Relaxed structures from a DFT study of interstitial H near the interface of pseudomorphic Al0.25Ga0.75N on GaN(0001)

They can include metastable forms and reference structures, such as a clean host or a free molecule. Learned potentials proposed many of the starting structures, and made any amorphous part.

A periodic cell (Al20Ga140HN160, charge +1), relaxed in HSE06:
321
Lattice="12.7344 0 0 0 11.0283 0 0 0 25.7721" pbc="T T T"
H 8.56 2.413 0.341
N 9.424 1.909 0.595
N 3.173 1.845 0.656
N 6.376 1.832 0.707
N 12.707 1.855 0.694
N 1.593 4.601 0.701
N 4.782 4.589 0.703
N 7.971 4.585 0.707
N 11.169 4.62 0.698
N 6.359 7.341 0.655
N 0 7.37 0.655
N 3.181 7.358 0.701
N 9.549 7.353 0.702
N 1.584 10.119 0.699
N 4.767 10.11 0.702
N 7.947 10.075 0.699
N 11.114 10.128 0.694
Ga 1.595 0.928 1.326
Ga 4.751 0.922 1.327
Ga 0.013 3.693 1.347
Ga 3.183 3.676 1.329
Ga 1.587 6.444 1.328
Ga 4.771 6.432 1.329
Ga 7.945 6.444 1.328
Ga 11.159 6.465 1.331
Ga 0 9.193 1.326
Ga 3.174 9.193 1.34
Ga 6.341 9.161 1.331
Ga 9.54 9.177 1.348
Ga 7.867 0.809 1.404
Ga 11.201 0.887 1.357
Ga 6.362 3.678 1.355
Ga 9.603 3.808 1.405
N 1.579 0.928 3.279
N 4.764 0.924 3.282
N 7.948 0.912 3.312
N 11.117 0.934 3.272
N 3.178 3.678 3.284
N 6.365 3.677 3.3
N 9.553 3.688 3.313
N 12.73 3.684 3.294
N 1.582 6.442 3.283
N 4.77 6.436 3.284
N 7.951 6.437 3.284
N 11.141 6.441 3.286
N 3.173 9.196 3.29
N 6.358 9.188 3.285
N 9.541 9.193 3.294
N 12.721 9.2 3.28
Ga 3.173 1.844 3.93
Ga 6.346 1.843 3.944
Ga 9.535 1.847 3.943
Ga 12.731 1.851 3.933
Ga 1.593 4.605 3.929
Ga 4.766 4.6 3.931
Ga 7.944 4.607 3.945
Ga 3.177 7.357 3.927
Ga 6.357 7.352 3.934
Ga 9.545 7.351 3.933
Ga 12.732 7.362 3.932
Ga 1.583 10.116 3.926
Ga 4.766 10.112 3.928
Ga 11.13 10.108 3.933
Ga 11.155 4.613 3.953
Ga 7.947 10.091 3.952
N 3.175 1.842 5.88
N 6.359 1.841 5.887
N 9.542 1.843 5.883
N 12.724 1.842 5.878
N 1.586 4.6 5.88
N 4.769 4.598 5.881
N 7.953 4.6 5.888
N 11.139 4.602 5.892
N 3.178 7.356 5.879
N 6.361 7.355 5.883
N 9.545 7.356 5.882
N 12.728 7.359 5.881
N 1.584 10.115 5.877
N 4.769 10.113 5.88
N 7.951 10.11 5.892
N 11.134 10.117 5.878
Ga 1.584 0.923 6.522
Ga 4.765 0.921 6.526
Ga 7.949 0.921 6.53
Ga 11.135 0.924 6.528
Ga 3.177 3.68 6.523
Ga 6.359 3.681 6.53
Ga 9.545 3.683 6.53
Ga 12.732 3.681 6.529
Ga 1.587 6.439 6.523
Ga 4.767 6.437 6.524
Ga 7.953 6.439 6.529
Ga 11.138 6.442 6.53
Ga 3.176 9.194 6.521
Ga 6.356 9.191 6.529
Ga 9.546 9.192 6.53
Ga 12.729 9.197 6.523
N 1.585 0.923 8.472
N 4.769 0.922 8.475
N 7.953 0.922 8.477
N 11.136 0.923 8.475
N 3.178 3.68 8.474
N 6.361 3.68 8.48
N 9.545 3.68 8.477
N 12.73 3.679 8.479
N 1.586 6.437 8.473
N 4.769 6.436 8.474
N 7.954 6.437 8.477
N 11.137 6.438 8.477
N 3.177 9.194 8.475
N 6.36 9.193 8.477
N 9.546 9.194 8.479
N 12.728 9.195 8.473
Ga 3.177 1.842 9.113
Ga 6.36 1.84 9.118
Ga 9.545 1.842 9.117
Ga 12.729 1.84 9.118
Ga 1.589 4.6 9.116
Ga 4.768 4.6 9.117
Ga 7.954 4.6 9.118
Ga 11.137 4.6 9.118
Ga 3.178 7.355 9.115
Ga 6.361 7.355 9.116
Ga 9.546 7.354 9.12
Ga 12.73 7.357 9.114
Ga 1.585 10.114 9.115
Ga 4.769 10.113 9.117
Ga 7.952 10.113 9.118
Ga 11.139 10.114 9.118
N 3.179 1.841 11.064
N 6.362 1.838 11.07
N 9.546 1.841 11.066
N 12.73 1.838 11.07
N 1.59 4.6 11.069
N 4.768 4.599 11.07
N 7.957 4.599 11.071
N 11.136 4.599 11.07
N 3.179 7.353 11.068
N 6.362 7.355 11.065
N 9.546 7.353 11.071
N 12.73 7.356 11.064
N 1.585 10.114 11.068
N 4.773 10.114 11.069
N 7.952 10.114 11.07
N 11.14 10.114 11.07
Ga 1.589 0.923 11.709
Ga 4.768 0.923 11.709
Ga 7.956 0.923 11.71
Ga 11.136 0.923 11.71
Ga 3.179 3.677 11.709
Ga 6.362 3.679 11.698
Ga 9.546 3.677 11.71
Ga 12.73 3.679 11.698
Ga 1.586 6.438 11.709
Ga 4.772 6.437 11.709
Ga 7.952 6.437 11.71
Ga 11.141 6.438 11.71
Ga 3.179 9.193 11.697
Ga 6.362 9.191 11.71
Ga 9.546 9.194 11.699
Ga 12.73 9.191 11.709
N 6.363 3.678 13.645
N 12.731 3.679 13.645
N 3.18 9.193 13.644
N 9.547 9.193 13.645
N 1.618 0.939 13.668
N 4.742 0.939 13.668
N 7.985 0.939 13.669
N 11.109 0.939 13.669
N 3.18 3.644 13.668
N 9.547 3.644 13.669
N 1.558 6.453 13.668
N 4.802 6.453 13.668
N 7.925 6.453 13.669
N 11.169 6.453 13.668
N 6.363 9.158 13.668
N 12.731 9.158 13.668
Al 3.18 1.841 14.27
Ga 6.364 1.842 14.284
Al 9.547 1.84 14.271
Ga 12.731 1.842 14.284
Ga 1.587 4.597 14.283
Ga 4.773 4.597 14.283
Ga 7.954 4.596 14.284
Ga 11.141 4.597 14.284
Ga 3.18 7.356 14.283
Al 6.363 7.354 14.27
Ga 9.547 7.356 14.283
Al 12.731 7.354 14.269
Ga 1.59 10.111 14.283
Ga 4.77 10.111 14.283
Ga 7.957 10.111 14.284
Ga 11.138 10.111 14.284
N 3.182 1.84 16.165
N 9.548 1.84 16.167
N 6.365 1.875 16.241
N 12.732 1.875 16.241
N 1.56 4.58 16.24
N 4.803 4.58 16.24
N 7.926 4.579 16.241
N 11.17 4.58 16.241
N 3.181 7.389 16.24
N 6.364 7.354 16.165
N 9.548 7.389 16.24
N 12.732 7.354 16.165
N 1.62 10.094 16.24
N 4.742 10.094 16.24
N 7.986 10.094 16.241
N 11.11 10.094 16.241
Ga 1.597 0.925 16.839
Ga 4.766 0.924 16.839
Ga 7.963 0.925 16.84
Ga 11.133 0.925 16.84
Ga 3.181 3.67 16.84
Al 6.364 3.678 16.836
Ga 9.548 3.67 16.84
Al 12.733 3.678 16.835
Ga 1.583 6.439 16.839
Ga 4.78 6.439 16.84
Ga 7.949 6.439 16.839
Ga 11.148 6.44 16.839
Al 3.181 9.192 16.836
Ga 6.364 9.183 16.839
Al 9.548 9.191 16.835
Ga 12.733 9.184 16.839
N 0 3.678 18.73
N 6.365 3.678 18.731
N 3.182 9.191 18.731
N 9.549 9.19 18.73
N 1.624 0.939 18.799
N 4.741 0.938 18.799
N 7.99 0.939 18.802
N 11.109 0.939 18.802
N 3.183 3.64 18.8
N 9.549 3.64 18.802
N 1.558 6.453 18.799
N 4.806 6.453 18.8
N 7.924 6.453 18.8
N 11.174 6.454 18.799
N 0 9.154 18.799
N 6.364 9.153 18.799
Ga 0.002 1.848 19.392
Al 3.183 1.84 19.397
Ga 6.364 1.848 19.395
Al 9.55 1.839 19.396
Ga 1.586 4.594 19.397
Ga 4.78 4.593 19.398
Ga 7.949 4.594 19.395
Ga 11.15 4.594 19.393
Al 0 7.353 19.396
Ga 3.182 7.361 19.398
Al 6.364 7.353 19.397
Ga 9.549 7.36 19.396
Ga 1.597 10.107 19.397
Ga 4.766 10.106 19.397
Ga 7.963 10.104 19.393
Ga 11.135 10.103 19.392
N 3.184 1.84 21.291
N 9.552 1.838 21.296
N 0.001 7.353 21.29
N 6.365 7.352 21.291
N 0.004 1.879 21.356
N 6.364 1.877 21.36
N 1.561 4.578 21.36
N 4.808 4.577 21.362
N 7.924 4.579 21.359
N 11.178 4.58 21.357
N 3.183 7.391 21.361
N 9.55 7.389 21.36
N 1.623 10.092 21.36
N 4.741 10.091 21.361
N 7.989 10.087 21.357
N 11.11 10.086 21.356
Ga 7.957 0.917 21.939
Ga 11.147 0.917 21.93
Ga 9.552 3.679 21.938
Ga 1.602 0.924 21.954
Ga 4.765 0.923 21.955
Al 0.003 3.68 21.954
Ga 3.184 3.67 21.957
Al 6.366 3.677 21.959
Ga 1.585 6.439 21.957
Ga 4.78 6.437 21.957
Ga 7.95 6.44 21.954
Ga 11.15 6.441 21.954
Ga 0.002 9.181 21.953
Al 3.182 9.19 21.959
Ga 6.362 9.18 21.955
Al 9.548 9.188 21.954
N 1.627 0.942 23.919
N 4.74 0.938 23.921
N 7.994 0.933 23.907
N 11.129 0.928 23.903
N 3.185 3.638 23.919
N 9.557 3.639 23.907
N 0.001 3.68 23.855
N 6.372 3.673 23.862
N 1.557 6.455 23.919
N 4.808 6.451 23.919
N 7.925 6.453 23.92
N 11.177 6.456 23.918
N 6.363 9.149 23.919
N -0.001 9.152 23.918
N 3.18 9.191 23.857
N 9.548 9.19 23.855
Al 9.577 1.822 24.4
Ga 0.009 1.849 24.502
Al 3.183 1.842 24.524
Ga 6.362 1.837 24.508
Ga 1.592 4.597 24.515
Ga 4.78 4.593 24.517
Ga 7.958 4.599 24.508
Ga 11.152 4.599 24.507
Al 6.362 7.35 24.524
Al 0.002 7.355 24.523
Ga 3.183 7.358 24.517
Ga 9.551 7.356 24.515
Ga 1.595 10.109 24.514
Ga 4.767 10.105 24.517
Ga 7.958 10.1 24.508
Ga 11.138 10.099 24.502

A periodic cell (Al20Ga140HN160, net moment 1 μB), relaxed in HSE06:
321
Lattice="12.7344 0 0 0 11.0283 0 0 0 25.7721" pbc="T T T"
N 0.001 1.842 0.708
N 3.179 1.84 0.664
N 6.351 1.832 0.724
N 9.564 1.831 0.683
N 1.589 4.595 0.708
N 4.775 4.596 0.707
N 7.956 4.613 0.724
N 11.144 4.596 0.707
N -0.001 7.353 0.663
N 3.181 7.354 0.708
N 6.363 7.356 0.664
N 9.551 7.359 0.708
N 1.592 10.109 0.709
N 4.768 10.107 0.708
N 7.959 10.108 0.707
N 11.142 10.107 0.708
Ga 1.595 0.923 1.332
Ga 4.755 0.916 1.339
Ga 7.96 0.915 1.342
Ga 11.152 0.914 1.341
Ga -0.001 3.678 1.345
Ga 3.182 3.672 1.332
Ga 9.555 3.677 1.342
Ga 1.585 6.436 1.331
Ga 4.778 6.438 1.332
Ga 11.146 6.438 1.332
Ga 7.952 6.453 1.339
Ga 0 9.184 1.332
Ga 3.18 9.189 1.345
Ga 6.363 9.188 1.332
Ga 9.551 9.194 1.345
Ga 6.361 3.68 1.351
N 1.592 0.921 3.29
N 4.768 0.92 3.295
N 7.959 0.92 3.296
N 11.142 0.92 3.296
N 3.182 3.675 3.29
N 6.365 3.678 3.302
N 9.55 3.676 3.296
N 12.733 3.677 3.298
N 1.588 6.435 3.289
N 4.775 6.436 3.29
N 7.955 6.44 3.295
N 11.143 6.436 3.29
N 3.181 9.191 3.298
N 6.365 9.19 3.29
N 9.549 9.193 3.299
N 12.733 9.189 3.29
Ga 0 1.839 3.93
Ga 3.18 1.84 3.933
Ga 6.364 1.838 3.928
Ga 9.551 1.839 3.932
Ga 1.591 4.597 3.927
Ga 4.771 4.598 3.929
Ga 7.958 4.599 3.928
Ga 11.142 4.598 3.93
Ga -0.001 7.353 3.93
Ga 3.181 7.352 3.927
Ga 6.364 7.355 3.932
Ga 9.55 7.354 3.929
Ga 1.589 10.111 3.927
Ga 4.773 10.11 3.929
Ga 7.956 10.109 3.93
Ga 11.143 10.109 3.93
N -0.001 1.84 5.886
N 3.181 1.84 5.887
N 6.365 1.839 5.885
N 9.549 1.839 5.886
N 1.59 4.597 5.884
N 4.773 4.597 5.885
N 7.957 4.597 5.885
N 11.141 4.597 5.885
N 3.182 7.353 5.884
N 6.365 7.354 5.887
N 9.55 7.354 5.885
N 12.733 7.354 5.885
N 1.59 10.111 5.884
N 4.774 10.11 5.885
N 7.957 10.11 5.886
N 11.141 10.11 5.886
Ga 1.59 0.92 6.521
Ga 4.774 0.92 6.521
Ga 7.957 0.92 6.521
Ga 11.141 0.92 6.521
Ga 3.181 3.678 6.521
Ga 6.365 3.678 6.52
Ga 9.549 3.678 6.52
Ga 12.733 3.678 6.521
Ga 1.59 6.434 6.52
Ga 4.773 6.435 6.521
Ga 7.957 6.435 6.521
Ga 11.141 6.435 6.521
Ga 3.181 9.191 6.521
Ga 6.365 9.192 6.522
Ga 9.549 9.192 6.522
Ga 12.733 9.192 6.521
N 1.59 0.92 8.476
N 4.773 0.92 8.476
N 7.957 0.92 8.476
N 11.141 0.92 8.476
N 3.181 3.678 8.476
N 6.365 3.678 8.478
N 9.549 3.678 8.476
N 12.732 3.678 8.479
N 1.59 6.435 8.476
N 4.773 6.435 8.476
N 7.957 6.435 8.476
N 11.14 6.435 8.476
N 3.181 9.192 8.478
N 6.365 9.192 8.477
N 9.549 9.192 8.479
N 12.732 9.192 8.476
Ga 3.182 1.84 9.111
Ga 6.365 1.838 9.113
Ga 9.549 1.84 9.11
Ga 12.732 1.838 9.113
Ga 1.591 4.598 9.113
Ga 4.772 4.597 9.113
Ga 7.958 4.597 9.113
Ga 11.14 4.597 9.113
Ga 3.182 7.352 9.113
Ga 6.365 7.354 9.111
Ga 9.549 7.352 9.113
Ga 12.733 7.354 9.111
Ga 1.589 10.111 9.113
Ga 4.774 10.111 9.113
Ga 7.956 10.112 9.113
Ga 11.142 10.111 9.113
N 3.182 1.84 11.064
N 6.365 1.837 11.069
N 9.549 1.84 11.064
N 12.732 1.837 11.069
N 1.592 4.598 11.07
N 4.771 4.598 11.069
N 7.959 4.598 11.069
N 11.138 4.598 11.069
N 3.182 7.351 11.069
N 6.365 7.354 11.064
N 9.549 7.351 11.07
N 12.733 7.354 11.064
N 1.587 10.112 11.07
N 4.776 10.112 11.069
N 7.955 10.112 11.07
N 11.143 10.112 11.069
Ga 1.592 0.922 11.707
Ga 4.771 0.922 11.707
Ga 7.959 0.922 11.707
Ga 11.139 0.922 11.707
Ga 3.182 3.676 11.707
Ga 6.365 3.678 11.696
Ga 9.549 3.676 11.707
Ga 12.732 3.678 11.696
Ga 1.588 6.436 11.707
Ga 4.775 6.436 11.707
Ga 7.955 6.436 11.707
Ga 11.143 6.436 11.707
Ga 3.181 9.192 11.696
Ga 6.365 9.19 11.707
Ga 9.549 9.192 11.696
Ga 12.732 9.19 11.707
N 6.365 3.678 13.643
N 12.732 3.678 13.644
N 3.181 9.192 13.644
N 9.549 9.192 13.643
N 1.62 0.938 13.667
N 4.743 0.938 13.667
N 7.987 0.938 13.668
N 11.11 0.938 13.667
N 3.181 3.643 13.667
N 9.549 3.643 13.667
N 1.56 6.452 13.668
N 4.803 6.452 13.667
N 7.927 6.452 13.667
N 11.171 6.452 13.667
N 6.365 9.157 13.667
N 12.732 9.157 13.668
Al 3.181 1.84 14.27
Ga 6.365 1.841 14.284
Al 9.549 1.84 14.27
Ga 12.732 1.841 14.284
Ga 1.588 4.596 14.284
Ga 4.775 4.596 14.284
Ga 7.955 4.596 14.283
Ga 11.142 4.596 14.284
Ga 3.181 7.356 14.284
Al 6.365 7.354 14.27
Ga 9.549 7.356 14.283
Al 12.732 7.354 14.27
Ga 1.591 10.11 14.284
Ga 4.771 10.11 14.284
Ga 7.958 10.11 14.284
Ga 11.139 10.11 14.284
N 3.181 1.84 16.165
N 9.549 1.84 16.164
N 6.365 1.875 16.24
N 12.732 1.875 16.24
N 1.559 4.58 16.24
N 4.803 4.58 16.24
N 7.926 4.579 16.239
N 11.171 4.58 16.24
N 3.181 7.389 16.24
N 6.365 7.354 16.164
N 9.549 7.389 16.239
N 12.733 7.354 16.165
N 1.62 10.094 16.241
N 4.742 10.093 16.24
N 7.987 10.093 16.24
N 11.11 10.093 16.24
Ga 1.597 0.925 16.844
Ga 4.765 0.925 16.843
Ga 7.964 0.925 16.842
Ga 11.134 0.925 16.843
Ga 3.181 3.669 16.843
Al 6.365 3.678 16.838
Ga 9.549 3.67 16.842
Al 12.733 3.678 16.839
Ga 1.582 6.439 16.844
Ga 4.78 6.439 16.843
Ga 7.95 6.439 16.842
Ga 11.148 6.44 16.842
Al 3.181 9.192 16.84
Ga 6.364 9.183 16.843
Al 9.549 9.192 16.838
Ga 12.732 9.184 16.844
N -0.001 3.677 18.73
N 6.364 3.678 18.73
N 3.181 9.192 18.732
N 9.55 9.191 18.73
N 1.622 0.94 18.801
N 4.74 0.939 18.799
N 7.989 0.939 18.799
N 11.108 0.939 18.799
N 3.18 3.64 18.799
N 9.549 3.641 18.799
N 1.557 6.454 18.801
N 4.805 6.455 18.799
N 7.924 6.454 18.799
N 11.173 6.455 18.799
N 6.364 9.154 18.799
N 12.732 9.155 18.801
Al 3.181 1.84 19.404
Ga 6.364 1.847 19.401
Al 9.549 1.839 19.4
Ga 12.732 1.847 19.405
Ga 1.583 4.593 19.404
Ga 4.778 4.594 19.401
Ga 7.95 4.594 19.401
Ga 11.149 4.594 19.4
Ga 3.181 7.362 19.405
Al 6.365 7.353 19.403
Ga 9.549 7.361 19.404
Al 12.732 7.355 19.404
Ga 1.596 10.107 19.405
Ga 4.766 10.107 19.405
Ga 7.963 10.104 19.4
Ga 11.133 10.107 19.405
N 3.181 1.84 21.294
N 9.549 1.84 21.288
N 6.365 7.352 21.293
N 12.733 7.356 21.294
N 6.364 1.876 21.358
N 12.731 1.877 21.364
N 1.558 4.579 21.362
N 4.802 4.58 21.357
N 7.924 4.578 21.358
N 11.178 4.581 21.356
N 3.181 7.392 21.363
N 9.549 7.39 21.362
N 1.622 10.093 21.364
N 4.741 10.092 21.363
N 7.989 10.086 21.356
N 11.107 10.093 21.364
Ga 1.596 0.926 21.967
Ga 4.766 0.925 21.966
Ga 7.964 0.92 21.953
Ga 11.13 0.927 21.969
Ga 3.181 3.669 21.966
Al 6.362 3.679 21.957
Ga 9.553 3.672 21.953
Al 12.733 3.678 21.966
Ga 1.582 6.44 21.966
Ga 4.78 6.439 21.966
Ga 7.949 6.438 21.966
Ga 11.149 6.44 21.965
Al 3.181 9.193 21.968
Ga 6.364 9.181 21.965
Al 9.549 9.19 21.967
Ga 12.732 9.185 21.967
N 6.349 3.687 23.844
N 1.622 0.942 23.925
N 4.739 0.941 23.924
N 7.989 0.915 23.902
N 11.098 0.945 23.927
N 3.179 3.638 23.923
N 0.002 3.678 23.861
N 9.57 3.652 23.902
N 1.555 6.456 23.924
N 4.805 6.456 23.923
N 7.923 6.452 23.924
N 11.178 6.458 23.923
N 6.362 9.148 23.923
N 3.18 9.193 23.862
N 9.55 9.187 23.861
N 12.732 9.155 23.925
Al 3.181 1.84 24.535
Ga 6.371 1.847 24.52
Al 9.532 1.849 24.535
Ga 12.728 1.845 24.525
Ga 1.586 4.595 24.526
Ga 4.773 4.596 24.523
Ga 7.954 4.587 24.52
Ga 11.153 4.599 24.523
Al -0.001 7.357 24.535
Ga 3.181 7.361 24.526
Al 6.364 7.351 24.535
Ga 9.55 7.356 24.526
Ga 1.593 10.11 24.526
Ga 4.769 10.109 24.526
Ga 7.96 10.098 24.523
Ga 11.134 10.112 24.526
H 7.989 2.74 25.421

A periodic cell (Al20Ga140HN160, charge -1), relaxed in HSE06:
321
Lattice="12.7344 0 0 0 11.0283 0 0 0 25.7721" pbc="T T T"
N 0.005 1.842 0.718
N 3.175 1.839 0.673
N 9.592 1.815 0.733
N 1.589 4.595 0.715
N 4.779 4.594 0.711
N 11.143 4.595 0.709
N 0.001 7.352 0.67
N 3.181 7.353 0.715
N 6.362 7.36 0.674
N 9.554 7.364 0.718
N 1.593 10.109 0.717
N 4.764 10.104 0.717
N 7.959 10.111 0.709
N 11.147 10.104 0.718
N 6.327 1.817 0.766
N 7.957 4.64 0.766
Ga 1.595 0.925 1.332
Ga 4.751 0.913 1.347
Ga 7.962 0.933 1.336
Ga 3.186 3.671 1.331
Ga 6.377 3.671 1.346
Ga 9.541 3.667 1.336
Ga 12.729 3.677 1.343
Ga 1.586 6.435 1.331
Ga 4.782 6.434 1.331
Ga 11.143 6.435 1.33
Ga 7.954 6.458 1.347
Ga -0.001 9.183 1.332
Ga 3.181 9.187 1.345
Ga 6.364 9.192 1.329
Ga 9.55 9.198 1.343
Ga 11.155 0.913 1.35
N 1.592 0.92 3.297
N 4.761 0.915 3.313
N 7.959 0.919 3.306
N 11.151 0.915 3.316
N -0.001 3.677 3.304
N 3.182 3.675 3.296
N 6.364 3.678 3.311
N 9.552 3.677 3.306
N 1.589 6.434 3.295
N 4.776 6.435 3.296
N 7.956 6.448 3.313
N 11.143 6.436 3.296
N 0 9.186 3.296
N 3.18 9.188 3.304
N 6.364 9.192 3.296
N 9.551 9.194 3.305
Ga 0.002 1.839 3.932
Ga 3.179 1.839 3.935
Ga 6.363 1.836 3.923
Ga 9.553 1.837 3.926
Ga 1.592 4.596 3.924
Ga 4.774 4.596 3.926
Ga 7.959 4.601 3.923
Ga 11.14 4.597 3.927
Ga -0.001 7.352 3.929
Ga 3.182 7.35 3.925
Ga 6.364 7.358 3.933
Ga 9.552 7.357 3.93
Ga 1.589 10.11 3.926
Ga 4.772 10.108 3.931
Ga 7.957 10.111 3.927
Ga 11.145 10.108 3.932
N 0.001 1.84 5.894
N 3.18 1.841 5.894
N 6.365 1.838 5.889
N 9.55 1.839 5.891
N 1.591 4.597 5.887
N 4.772 4.597 5.889
N 7.958 4.598 5.889
N 11.143 4.598 5.89
N 0 7.353 5.889
N 3.182 7.353 5.888
N 6.363 7.355 5.894
N 9.552 7.354 5.892
N 1.59 10.111 5.889
N 4.773 10.109 5.893
N 7.957 10.109 5.891
N 11.143 10.108 5.893
Ga 1.59 0.92 6.522
Ga 4.774 0.92 6.518
Ga 7.957 0.92 6.516
Ga 11.142 0.92 6.518
Ga -0.001 3.678 6.52
Ga 3.182 3.679 6.52
Ga 6.366 3.677 6.516
Ga 9.549 3.678 6.516
Ga 1.591 6.434 6.518
Ga 4.773 6.434 6.52
Ga 7.958 6.435 6.517
Ga 11.142 6.434 6.52
Ga -0.001 9.191 6.52
Ga 3.181 9.19 6.52
Ga 6.365 9.192 6.522
Ga 9.549 9.192 6.522
N 1.59 0.919 8.48
N 4.773 0.92 8.478
N 7.957 0.92 8.477
N 11.142 0.92 8.478
N -0.001 3.678 8.482
N 3.181 3.678 8.479
N 6.365 3.678 8.479
N 9.549 3.678 8.477
N 1.59 6.434 8.478
N 4.773 6.434 8.479
N 7.957 6.435 8.477
N 11.141 6.435 8.479
N -0.001 9.191 8.479
N 3.181 9.191 8.481
N 6.365 9.192 8.48
N 9.549 9.192 8.482
Ga 3.182 1.839 9.109
Ga 6.366 1.838 9.11
Ga 9.549 1.84 9.107
Ga 12.733 1.838 9.112
Ga 1.591 4.597 9.113
Ga 4.773 4.597 9.111
Ga 7.959 4.597 9.109
Ga 11.14 4.597 9.111
Ga -0.001 7.353 9.11
Ga 3.182 7.352 9.112
Ga 6.366 7.353 9.109
Ga 9.549 7.352 9.111
Ga 1.589 10.111 9.113
Ga 4.774 10.111 9.112
Ga 7.956 10.112 9.112
Ga 11.143 10.111 9.112
N 3.182 1.84 11.064
N 6.365 1.837 11.069
N 9.549 1.839 11.063
N 12.733 1.837 11.07
N 1.593 4.598 11.07
N 4.771 4.598 11.069
N 7.96 4.598 11.068
N 11.139 4.598 11.069
N -0.001 7.354 11.065
N 3.182 7.351 11.07
N 6.365 7.354 11.064
N 9.549 7.351 11.069
N 1.588 10.112 11.07
N 4.775 10.112 11.07
N 7.955 10.112 11.069
N 11.144 10.112 11.069
Ga 1.592 0.922 11.707
Ga 4.771 0.922 11.706
Ga 7.959 0.922 11.706
Ga 11.139 0.922 11.706
Ga 3.182 3.675 11.707
Ga 6.365 3.677 11.694
Ga 9.549 3.675 11.706
Ga 12.733 3.678 11.695
Ga 1.588 6.436 11.708
Ga 4.775 6.436 11.707
Ga 7.955 6.436 11.705
Ga 11.143 6.436 11.707
Ga 3.182 9.192 11.696
Ga 6.365 9.19 11.706
Ga 9.549 9.192 11.694
Ga 12.733 9.19 11.708
N 6.364 3.678 13.641
N 12.733 3.677 13.642
N 3.181 9.192 13.643
N 9.549 9.192 13.641
N 1.62 0.938 13.666
N 4.742 0.938 13.665
N 7.987 0.938 13.665
N 11.111 0.938 13.665
N 3.181 3.642 13.666
N 9.549 3.643 13.665
N 1.56 6.452 13.667
N 4.803 6.452 13.665
N 7.927 6.452 13.664
N 11.172 6.453 13.666
N 6.365 9.157 13.665
N 12.733 9.157 13.666
Al 3.181 1.839 14.27
Ga 6.365 1.841 14.283
Al 9.549 1.839 14.269
Ga 12.733 1.841 14.284
Ga 1.588 4.596 14.285
Ga 4.774 4.596 14.284
Ga 7.955 4.596 14.282
Ga 11.143 4.596 14.284
Ga 3.181 7.356 14.286
Al 6.365 7.354 14.268
Ga 9.549 7.356 14.283
Al 12.733 7.355 14.272
Ga 1.591 10.11 14.287
Ga 4.771 10.11 14.285
Ga 7.959 10.109 14.284
Ga 11.139 10.11 14.284
N 3.18 1.839 16.162
N 9.55 1.839 16.16
N -0.001 1.874 16.237
N 6.364 1.874 16.235
N 1.56 4.58 16.237
N 4.802 4.58 16.236
N 7.926 4.579 16.234
N 11.173 4.58 16.236
N -0.001 7.356 16.163
N 3.181 7.391 16.239
N 6.365 7.353 16.159
N 9.549 7.389 16.234
N 1.62 10.095 16.241
N 4.742 10.093 16.237
N 7.987 10.091 16.236
N 11.111 10.093 16.236
Ga 4.764 0.924 16.846
Ga 7.964 0.924 16.842
Ga 11.134 0.924 16.845
Al -0.001 3.676 16.84
Ga 3.18 3.668 16.845
Al 6.364 3.678 16.837
Ga 9.549 3.669 16.841
Ga 1.582 6.44 16.848
Ga 4.78 6.441 16.845
Ga 7.949 6.44 16.843
Ga 11.148 6.441 16.844
Al 3.181 9.193 16.845
Ga 6.363 9.182 16.845
Al 9.55 9.19 16.84
Ga 1.597 0.926 16.851
Ga 12.732 9.185 16.851
N 0.002 3.674 18.726
N 6.363 3.678 18.721
N 3.181 9.194 18.734
N 9.553 9.188 18.727
N 1.621 0.941 18.804
N 4.737 0.938 18.795
N 7.989 0.935 18.791
N 11.109 0.938 18.795
N 3.178 3.637 18.795
N 9.551 3.641 18.79
N 1.557 6.455 18.801
N 4.804 6.457 18.795
N 7.924 6.455 18.792
N 11.175 6.459 18.794
N 6.36 9.15 18.795
N 12.732 9.158 18.803
Al 3.183 1.839 19.414
Ga 6.364 1.847 19.402
Al 9.549 1.839 19.399
Ga 12.728 1.847 19.418
Ga 1.583 4.593 19.41
Ga 4.776 4.595 19.398
Ga 7.95 4.594 19.401
Ga 11.154 4.596 19.397
Ga 3.182 7.364 19.413
Al 6.366 7.351 19.41
Ga 9.547 7.359 19.413
Al 12.732 7.357 19.41
Ga 1.596 10.109 19.416
Ga 4.768 10.109 19.416
Ga 7.964 10.098 19.399
Ga 11.131 10.11 19.418
N 3.184 1.839 21.3
N 9.545 1.84 21.275
N 6.365 1.876 21.344
N 4.792 4.585 21.341
N 7.924 4.575 21.343
N 11.192 4.588 21.338
N 6.367 7.344 21.296
N 0 7.363 21.296
N 7.989 10.068 21.34
N 12.725 1.877 21.371
N 1.56 4.582 21.363
N 3.181 7.398 21.366
N 9.547 7.381 21.365
N 1.622 10.097 21.369
N 4.744 10.096 21.369
N 11.103 10.098 21.371
Ga 7.963 0.905 21.944
Al 6.354 3.683 21.948
Ga 9.563 3.677 21.943
Ga 1.595 0.931 21.981
Ga 4.779 0.933 21.997
Ga 11.11 0.937 22.003
Al 0 3.68 21.972
Ga 3.183 3.67 21.973
Ga 1.582 6.444 21.974
Ga 4.78 6.438 21.973
Ga 7.949 6.42 21.995
Ga 11.151 6.439 21.972
Al 3.183 9.199 21.978
Ga 6.367 9.174 21.974
Al 9.546 9.182 21.975
Ga 12.728 9.192 21.979
N 6.303 3.711 23.805
N 7.984 0.844 23.857
N 1.618 0.949 23.935
N 4.762 0.955 23.945
N 3.171 3.64 23.927
N 0.015 3.681 23.863
N 9.627 3.688 23.855
N 7.922 6.418 23.944
N 1.556 6.463 23.93
N 4.795 6.461 23.927
N 11.19 6.468 23.925
N 6.356 9.126 23.927
N 3.181 9.203 23.87
N 9.555 9.166 23.865
N 12.728 9.169 23.933
N 11.057 0.968 23.953
Al 3.195 1.84 24.54
Ga 12.703 1.847 24.531
Ga 1.588 4.596 24.53
Ga 4.768 4.598 24.519
Ga 11.166 4.606 24.515
Al 6.371 7.33 24.541
Ga 9.541 7.334 24.53
Ga 3.183 7.37 24.53
Al 12.733 7.369 24.539
Ga 1.593 10.119 24.532
Ga 4.781 10.125 24.529
Ga 7.96 10.077 24.515
Ga 11.116 10.132 24.531
Ga 6.469 1.895 24.561
Al 9.409 1.918 24.586
Ga 7.959 4.474 24.561
H 7.979 2.744 25.204
